Relaxed crystal structures

Cu2AlCrO4 (R-3m), relaxed in r2SCAN+U:
{"group": "R-3m", "cell": {"a": 2.9, "c": 34.162}, "sites": [["Cr", "3a", 0, 0, 0], ["Al", "3b", 0, 0, 0.5], ["Cu", "6c", 0, 0, 0.2489], ["O", "6c", 0, 0, 0.3027], ["O", "6c", 0, 0, 0.1944]]}

Ag2AlCrO4 (R-3m), relaxed in r2SCAN+U:
{"group": "R-3m", "cell": {"a": 2.926, "c": 37.105}, "sites": [["Cr", "3a", 0, 0, 0], ["Al", "3b", 0, 0, 0.5], ["Ag", "6c", 0, 0, 0.249], ["O", "6c", 0, 0, 0.3056], ["O", "6c", 0, 0, 0.1921]]}

Au2AlCrO4 (R-3m), relaxed in r2SCAN+U:
{"group": "R-3m", "cell": {"a": 2.949, "c": 36.84}, "sites": [["Cr", "3a", 0, 0, 0], ["Al", "3b", 0, 0, 0.5], ["Au", "6c", 0, 0, 0.2492], ["O", "6c", 0, 0, 0.3058], ["O", "6c", 0, 0, 0.1919]]}

Ag2AlCrO4 (R-3m), relaxed in r2SCAN:
{"group": "R-3m", "cell": {"a": 2.92, "c": 37.147}, "sites": [["Cr", "3a", 0, 0, 0], ["Al", "3b", 0, 0, 0.5], ["Ag", "6c", 0, 0, 0.249], ["O", "6c", 0, 0, 0.3056], ["O", "6c", 0, 0, 0.1921]]}
